Crystal record: Cs2SrI3Cl (Immm)

Cs2SrI3Cl was modelled from Cs2CaI4 (I4/mmm; itself a constructed crystal) by replacing 25% of the I by Cl in an ordered pattern, then replacing Ca by Sr.

Method
Our DFT code relaxed the cell in r2SCAN, with our DFT code's soft PAW datasets, plane waves to 500 eV, Gaussian smearing of 0.02 eV. A copy was also relaxed with PBEsol (our DFT code) and the machine-learned potential PET-MAD-S 1.6.

Computing times, on virtual CPUs of a shared AMD EPYC server
Method | k-points | One run
r2SCAN (our DFT code) | 5×5×5 | 71 s on 1 CPU
PBEsol (our DFT code) | 5×5×5 | 40 s on 1 CPU
r2SCAN+D4 (our DFT code) | 5×5×5 | 27 s on 1 CPU
HLE17 (VASP) | 5×5×5 | not given
DD-RSH-CAM (VASP) | 3×3×3 | not given
HSE06 (our DFT code) | 3×3×3 | 39 s on 2 CPUs
HSE06+BSE (VASP) | 4×4×4 | not given
PET-MAD-S 1.6 | n/a | under 1 s on 1 CPU
One run is the wall time to compute the 7-atom cell from scratch, at fixed geometry with those k-points, plus any analysis of its bands, orbitals and charges, which differs between methods. One run of DD-RSH-CAM (VASP) leaves out the run for its permittivity. The time of a method with +BSE in its name includes its semilocal bands and screening, but not the run whose gap it borrows.

A machine-learned potential finds that this structure, once disturbed, distorts and gains at least 9 meV per atom. Spin-orbit coupling is left out of the properties listed below, though the crystal holds I. The formation energy's elemental references include the I2 molecule.

Properties
Property | Method and value
Band gap (eV) | r2SCAN gives 4.58, PBEsol gives 3.94
Formation energy (eV/atom) | r2SCAN gives −2.143, PBEsol gives −1.919, PET-MAD-S 1.6 gives −2.152
Volume per atom (Å³) | r2SCAN gives 50.77, PBEsol gives 48.45, PET-MAD-S 1.6 gives 50.67
Bulk modulus (GPa) | PET-MAD-S 1.6 gives 12
Harmonic-mean electron mass (m_e) | r2SCAN gives 0.365, PBEsol gives 0.341

In r2SCAN the gap is direct; the valence edge is mainly I p. The hybrid DD-RSH-CAM in the program VASP disagrees on the band gap, giving 6.60 eV. Excitons were added by the Bethe-Salpeter equation (HSE06+BSE, in VASP), on r2SCAN bands moved rigidly to the gap of HSE06. In tests, such excitons' binding energies lay 10 to 90% above those of published calculations. The ions are held still. In a polar crystal their screening weakens the real binding, at times severalfold if it is well under 1 eV. The equation's k-mesh and limited bands can put its refractive index 5% off, or 10% near the absorption edge. HSE06's gap is often 1 to 3 eV too narrow in a wide-gap crystal, and about 1 eV in a thin film, which puts the excitons too low by as much, and an index up to 15% too high. In HSE06+BSE, the lowest direct exciton's binding energy is 0.92 eV, the lowest bright exciton's energy is 4.01 eV and the mean refractive index at 589 nm is 1.90. The binding energy counts from the smallest direct gap, and that exciton is bright.

Stability
At 0 K, r2SCAN finds a vibration that is very soft or unstable.

Structure
The crystal is orthorhombic (Immm). Its primitive cell in extended XYZ format, in Å:
7
Lattice="0 -6.3625 0 -5.631 0 0 2.8155 3.1813 -9.9192" pbc="T T T"
Sr 0 0 0
Cl -2.816 0 0
I 0 -3.181 0
I -2.816 -3.181 -6.638
I 0 0 -3.281
Cs -2.816 -3.181 -2.81
Cs 0 0 -7.109